Relaxed structures from a DFT study of these cases:
- the reaction Co* + CO(g) → Co(CO)* at the added Co atom (originally bonded to 3 Co) on Co(0001) with an adatom
- the reaction Co(CO)* → Co(CO)(g) at the added Co atom (originally bonded to 3 Co) on Co(0001) with an adatom
- the reaction Co* + CO(g) → Co(CO)(g) at the added Co atom (originally bonded to 3 Co) on Co(0001) with an adatom
- the etch reaction Co(s) + CO(g) → Co(CO)(g) of bulk Co (P63/mmc)
- the added Co atom (originally bonded to 3 Co) carrying 1 CO on Co(0001) with an adatom

They can include metastable forms and reference structures, such as a clean host or a free molecule. Learned potentials proposed many of the starting structures, and made any amorphous part.

A slab (76 Co atoms, net moment 134.2 μB), relaxed in r2SCAN+rVV10 with the first 25 atoms held:
76
Lattice="12.3167 0 0 6.1583 10.6666 0 0 0 25" pbc="T T F"
Co 0 0 6
Co 2.463 0 6
Co 4.927 0 6
Co 7.39 0 6
Co 9.853 0 6
Co 1.232 2.133 6
Co 3.695 2.133 6
Co 6.158 2.133 6
Co 8.622 2.133 6
Co 11.085 2.133 6
Co 2.463 4.267 6
Co 4.927 4.267 6
Co 7.39 4.267 6
Co 9.853 4.267 6
Co 12.317 4.267 6
Co 3.695 6.4 6
Co 6.158 6.4 6
Co 8.622 6.4 6
Co 11.085 6.4 6
Co 13.548 6.4 6
Co 4.927 8.533 6
Co 7.39 8.533 6
Co 9.853 8.533 6
Co 12.317 8.533 6
Co 14.78 8.533 6
Co 12.304 1.445 7.931
Co 11.099 3.584 7.943
Co 4.918 5.707 7.933
Co 7.371 5.685 7.948
Co 9.843 5.697 7.948
Co 12.315 5.671 7.945
Co 14.774 5.701 7.917
Co 11.058 7.841 7.949
Co 7.38 9.958 7.919
Co 12.31 9.956 7.924
Co 17.213 9.97 7.944
Co 2.437 1.419 7.958
Co 4.913 1.421 7.951
Co 7.358 1.449 7.951
Co 9.831 1.447 7.952
Co 3.685 3.576 7.962
Co 6.149 3.583 7.97
Co 8.576 3.578 7.955
Co 13.524 3.569 7.978
Co 8.627 7.841 7.955
Co 13.553 7.84 7.958
Co 6.14 7.852 7.951
Co 15.973 7.854 7.966
Co 9.841 9.942 7.968
Co 14.76 9.959 7.961
Co 3.697 2.134 9.916
Co 8.62 2.113 9.926
Co 11.112 2.11 9.909
Co 1.246 2.158 9.937
Co 6.181 2.15 9.924
Co 4.968 4.246 9.94
Co 9.862 4.182 9.933
Co 14.751 4.264 9.926
Co 3.706 6.378 9.904
Co 6.163 6.389 9.916
Co 8.585 6.414 9.948
Co 11.156 6.424 9.93
Co 13.57 6.399 9.922
Co 4.928 8.507 9.922
Co 7.416 8.531 9.918
Co 12.342 8.534 9.921
Co 8.661 10.636 9.927
Co 11.098 10.634 9.911
Co 16.02 10.646 9.916
Co 6.191 10.655 9.878
Co 13.566 10.659 9.921
Co 14.801 8.528 9.997
Co 7.447 4.273 10.055
Co 12.277 4.277 10.079
Co 9.873 8.474 10.07
Co 9.891 5.67 11.624

A slab (1 C, 76 Co and 1 O atoms, net moment 133.6 μB), relaxed in r2SCAN+rVV10 with the first 25 atoms held:
78
Lattice="12.3167 0 0 6.1583 10.6666 0 0 0 25" pbc="T T F"
Co 0 0 6
Co 2.463 0 6
Co 4.927 0 6
Co 7.39 0 6
Co 9.853 0 6
Co 1.232 2.133 6
Co 3.695 2.133 6
Co 6.158 2.133 6
Co 8.622 2.133 6
Co 11.085 2.133 6
Co 2.463 4.267 6
Co 4.927 4.267 6
Co 7.39 4.267 6
Co 9.853 4.267 6
Co 12.317 4.267 6
Co 3.695 6.4 6
Co 6.158 6.4 6
Co 8.622 6.4 6
Co 11.085 6.4 6
Co 13.548 6.4 6
Co 4.927 8.533 6
Co 7.39 8.533 6
Co 9.853 8.533 6
Co 12.317 8.533 6
Co 14.78 8.533 6
Co 12.327 1.431 7.94
Co 7.405 5.687 7.915
Co 9.868 5.693 7.929
Co 12.351 5.701 7.902
Co 14.813 5.693 7.944
Co 8.661 7.838 7.922
Co 13.554 7.842 7.948
Co 12.347 9.948 7.943
Co 9.884 9.969 7.94
Co 14.819 9.972 7.94
Co 17.269 9.976 7.947
Co 2.489 1.435 7.952
Co 4.945 1.438 7.951
Co 7.43 1.428 7.95
Co 9.883 1.421 7.952
Co 3.746 3.583 7.964
Co 6.182 3.584 7.968
Co 8.645 3.573 7.962
Co 11.11 3.582 7.966
Co 13.578 3.581 7.962
Co 4.955 5.697 7.954
Co 6.21 7.83 7.969
Co 11.114 7.834 7.979
Co 16.043 7.858 7.953
Co 7.439 9.976 7.966
Co 3.661 2.129 9.931
Co 6.156 2.142 9.904
Co 8.609 2.127 9.93
Co 11.045 2.104 9.928
Co 13.525 2.121 9.913
Co 2.445 4.227 9.936
Co 11.084 6.339 9.913
Co 6.098 6.386 9.948
Co 8.517 6.407 9.915
Co 13.527 6.37 9.91
Co 15.98 6.389 9.91
Co 14.712 8.517 9.923
Co 17.22 8.529 9.931
Co 13.496 10.631 9.922
Co 15.943 10.633 9.943
Co 18.432 10.643 9.93
Co 8.582 10.65 9.949
Co 11.037 10.654 9.908
Co 4.905 4.249 9.972
Co 9.815 4.221 10.016
Co 12.268 4.227 9.97
Co 7.388 4.271 10.016
Co 7.355 8.525 9.95
Co 9.81 8.526 10.029
Co 12.257 8.52 10.092
C 11.083 7.685 11.312
Co 9.757 5.776 11.749
O 10.831 7.376 12.48

A slab (1 C, 76 Co and 1 O atoms, net moment 133.4 μB), relaxed in r2SCAN+rVV10 with the first 25 atoms held:
78
Lattice="12.3167 0 0 6.1583 10.6666 0 0 0 25" pbc="T T F"
Co 0 0 6
Co 2.463 0 6
Co 4.927 0 6
Co 7.39 0 6
Co 9.853 0 6
Co 1.232 2.133 6
Co 3.695 2.133 6
Co 6.158 2.133 6
Co 8.622 2.133 6
Co 11.085 2.133 6
Co 2.463 4.267 6
Co 4.927 4.267 6
Co 7.39 4.267 6
Co 9.853 4.267 6
Co 12.317 4.267 6
Co 3.695 6.4 6
Co 6.158 6.4 6
Co 8.622 6.4 6
Co 11.085 6.4 6
Co 13.548 6.4 6
Co 4.927 8.533 6
Co 7.39 8.533 6
Co 9.853 8.533 6
Co 12.317 8.533 6
Co 14.78 8.533 6
Co 4.934 1.431 7.95
Co 7.381 1.44 7.934
Co 12.293 1.423 7.929
Co 8.587 3.576 7.914
Co 11.11 3.566 7.948
Co 4.915 5.686 7.949
Co 9.845 5.701 7.948
Co 12.311 5.679 7.949
Co 14.764 5.683 7.93
Co 6.133 7.828 7.93
Co 13.557 7.818 7.939
Co 11.059 7.859 7.947
Co 7.347 9.966 7.948
Co 12.301 9.988 7.949
Co 2.437 1.424 7.955
Co 9.843 1.429 7.967
Co 3.686 3.572 7.958
Co 6.162 3.582 7.962
Co 13.52 3.566 7.975
Co 7.399 5.703 7.964
Co 8.626 7.827 7.981
Co 15.985 7.808 7.959
Co 9.82 9.966 7.953
Co 14.751 9.98 7.967
Co 17.202 9.972 7.958
Co 0.029 0.018 9.916
Co 3.684 2.116 9.913
Co 6.157 2.121 9.908
Co 8.61 2.085 9.923
Co 13.538 2.15 9.923
Co 9.8 4.148 9.88
Co 4.949 4.248 9.931
Co 14.763 4.262 9.931
Co 3.715 6.377 9.901
Co 6.199 6.367 9.904
Co 11.157 6.437 9.916
Co 13.578 6.382 9.915
Co 4.939 8.527 9.9
Co 7.402 8.513 9.904
Co 12.346 8.547 9.894
Co 14.803 8.542 9.926
Co 8.63 10.626 9.939
Co 11.067 10.631 9.922
Co 13.556 10.657 9.929
Co 11.099 2.128 9.966
Co 7.39 4.253 9.989
Co 16.033 10.647 9.967
Co 12.28 4.28 10.078
Co 8.67 6.339 10.08
Co 9.846 8.522 10.069
C 9.92 7.21 11.39
Co 10.575 5.172 11.728
O 10.04 6.939 12.588

A slab (1 C, 76 Co and 1 O atoms, net moment 133.2 μB), relaxed in r2SCAN+rVV10 with the first 25 atoms held:
78
Lattice="12.3167 0 0 6.1583 10.6666 0 0 0 25" pbc="T T F"
Co 0 0 6
Co 2.463 0 6
Co 4.927 0 6
Co 7.39 0 6
Co 9.853 0 6
Co 1.232 2.133 6
Co 3.695 2.133 6
Co 6.158 2.133 6
Co 8.622 2.133 6
Co 11.085 2.133 6
Co 2.463 4.267 6
Co 4.927 4.267 6
Co 7.39 4.267 6
Co 9.853 4.267 6
Co 12.317 4.267 6
Co 3.695 6.4 6
Co 6.158 6.4 6
Co 8.622 6.4 6
Co 11.085 6.4 6
Co 13.548 6.4 6
Co 4.927 8.533 6
Co 7.39 8.533 6
Co 9.853 8.533 6
Co 12.317 8.533 6
Co 14.78 8.533 6
Co 7.402 1.434 7.924
Co 8.599 3.577 7.935
Co 11.138 3.566 7.908
Co 4.941 5.709 7.938
Co 7.393 5.665 7.939
Co 9.868 5.695 7.946
Co 8.642 7.848 7.908
Co 13.572 7.831 7.936
Co 2.506 1.445 7.957
Co 4.947 1.413 7.964
Co 12.352 1.442 7.956
Co 9.885 1.453 7.962
Co 3.705 3.583 7.962
Co 6.186 3.575 7.979
Co 13.581 3.564 7.952
Co 12.32 5.708 7.978
Co 14.822 5.726 7.963
Co 6.153 7.838 7.962
Co 11.096 7.814 7.975
Co 16.023 7.852 7.958
Co 7.409 9.964 7.952
Co 9.861 9.98 7.954
Co 12.33 9.979 7.957
Co 14.814 9.99 7.968
Co 17.264 9.998 7.958
Co 2.455 0.006 9.917
Co 7.382 0.002 9.918
Co 1.222 2.108 9.917
Co 3.712 2.141 9.92
Co 6.163 2.15 9.936
Co 11.064 2.079 9.935
Co 9.866 4.145 9.857
Co 12.311 4.249 9.907
Co 4.954 4.264 9.932
Co 14.759 4.271 9.931
Co 3.701 6.384 9.934
Co 13.535 6.376 9.926
Co 8.536 6.454 9.86
Co 7.357 8.538 9.91
Co 9.849 8.53 9.9
Co 12.311 8.525 9.909
Co 14.769 8.514 9.916
Co 17.218 8.526 9.939
Co 11.069 10.649 9.935
Co 18.462 10.655 9.927
Co 8.598 2.106 9.952
Co 6.145 6.377 9.961
Co 15.996 10.641 9.973
Co 7.468 4.297 10.12
Co 11.053 6.375 10.192
Co 9.359 5.388 11.658
C 11.267 6.507 11.921
O 11.507 6.652 13.053

A slab (1 C, 76 Co and 1 O atoms, net moment 133.5 μB), relaxed in r2SCAN+rVV10 with the first 25 atoms held:
78
Lattice="12.3167 0 0 6.1583 10.6666 0 0 0 25" pbc="T T F"
Co 0 0 6
Co 2.463 0 6
Co 4.927 0 6
Co 7.39 0 6
Co 9.853 0 6
Co 1.232 2.133 6
Co 3.695 2.133 6
Co 6.158 2.133 6
Co 8.622 2.133 6
Co 11.085 2.133 6
Co 2.463 4.267 6
Co 4.927 4.267 6
Co 7.39 4.267 6
Co 9.853 4.267 6
Co 12.317 4.267 6
Co 3.695 6.4 6
Co 6.158 6.4 6
Co 8.622 6.4 6
Co 11.085 6.4 6
Co 13.548 6.4 6
Co 4.927 8.533 6
Co 7.39 8.533 6
Co 9.853 8.533 6
Co 12.317 8.533 6
Co 14.78 8.533 6
Co 4.927 1.421 7.949
Co 7.361 1.437 7.94
Co 9.829 1.418 7.948
Co 4.894 5.692 7.924
Co 9.86 5.685 7.904
Co 14.764 5.691 7.933
Co 6.164 7.857 7.939
Co 8.586 7.855 7.933
Co 12.306 9.948 7.944
Co 17.228 9.948 7.925
Co 9.825 9.959 7.949
Co 2.46 1.429 7.952
Co 12.282 1.435 7.96
Co 3.675 3.582 7.959
Co 6.154 3.593 7.972
Co 8.594 3.575 7.973
Co 11.077 3.575 7.962
Co 13.513 3.556 7.957
Co 7.379 5.705 7.968
Co 12.303 5.671 7.966
Co 11.047 7.814 7.966
Co 13.537 7.835 7.95
Co 15.977 7.84 7.973
Co 7.375 9.949 7.969
Co 14.747 9.949 7.958
Co 7.42 0.005 9.918
Co 1.245 2.115 9.911
Co 3.714 2.135 9.904
Co 6.183 2.149 9.918
Co 8.626 2.143 9.918
Co 11.086 2.146 9.913
Co 2.464 4.256 9.912
Co 6.086 6.4 9.885
Co 8.738 6.405 9.885
Co 13.562 6.394 9.922
Co 16.002 6.393 9.928
Co 4.947 8.511 9.945
Co 12.335 8.529 9.916
Co 6.194 10.623 9.92
Co 8.604 10.624 9.937
Co 16.036 10.644 9.895
Co 11.093 10.656 9.9
Co 4.967 4.249 9.986
Co 12.333 4.239 9.978
Co 9.849 4.263 9.973
Co 11.143 6.389 9.951
Co 9.866 8.532 9.953
Co 14.797 8.532 9.978
Co 7.408 4.303 10.075
Co 7.419 8.413 10.065
Co 7.407 6.02 11.747
C 7.402 5.063 13.279
O 7.397 4.366 14.185

A slab (75 Co atoms, net moment 129.4 μB), relaxed in r2SCAN+rVV10 with the first 25 atoms held:
75
Lattice="12.3167 0 0 6.1583 10.6666 0 0 0 25" pbc="T T F"
Co 0 0 6
Co 2.463 0 6
Co 4.927 0 6
Co 7.39 0 6
Co 9.853 0 6
Co 1.232 2.133 6
Co 3.695 2.133 6
Co 6.158 2.133 6
Co 8.622 2.133 6
Co 11.085 2.133 6
Co 2.463 4.267 6
Co 4.927 4.267 6
Co 7.39 4.267 6
Co 9.853 4.267 6
Co 12.317 4.267 6
Co 3.695 6.4 6
Co 6.158 6.4 6
Co 8.622 6.4 6
Co 11.085 6.4 6
Co 13.548 6.4 6
Co 4.927 8.533 6
Co 7.39 8.533 6
Co 9.853 8.533 6
Co 12.317 8.533 6
Co 14.78 8.533 6
Co 2.467 1.409 7.946
Co 7.369 1.414 7.95
Co 9.861 1.409 7.949
Co 8.617 3.562 7.946
Co 13.538 3.571 7.948
Co 6.167 7.808 7.948
Co 11.079 7.82 7.944
Co 15.99 7.82 7.947
Co 17.247 9.97 7.947
Co 4.918 1.4 7.96
Co 12.293 1.417 7.953
Co 11.068 3.544 7.956
Co 3.68 3.551 7.954
Co 6.15 3.556 7.954
Co 4.915 5.691 7.953
Co 7.403 5.693 7.958
Co 9.831 5.692 7.963
Co 12.322 5.692 7.961
Co 14.752 5.699 7.959
Co 8.613 7.804 7.963
Co 13.538 7.802 7.963
Co 7.378 9.952 7.955
Co 9.864 9.963 7.962
Co 12.3 9.964 7.962
Co 14.783 9.955 7.953
Co 0.003 0.003 9.912
Co 9.857 0.007 9.904
Co 1.234 2.133 9.887
Co 3.712 2.129 9.91
Co 6.149 2.124 9.914
Co 8.628 2.137 9.886
Co 11.092 2.137 9.918
Co 4.926 4.264 9.909
Co 7.392 4.28 9.907
Co 9.857 4.283 9.919
Co 12.311 4.279 9.915
Co 14.779 4.282 9.913
Co 6.172 6.396 9.91
Co 11.087 6.4 9.922
Co 16.002 6.391 9.906
Co 7.406 8.531 9.915
Co 9.854 8.535 9.923
Co 12.322 8.537 9.923
Co 14.767 8.527 9.915
Co 17.244 8.537 9.88
Co 8.633 10.658 9.914
Co 13.542 10.656 9.912
Co 4.931 0.002 9.974
Co 8.623 6.403 9.97
Co 13.551 6.401 9.971

A molecule (1 C, 1 Co and 1 O atoms, net moment 1 μB), relaxed in r2SCAN+rVV10:
3
pbc="F F F"
Co -0.899 0.929 0.761
C 0.104 -0.107 -0.088
O 0.795 -0.822 -0.674
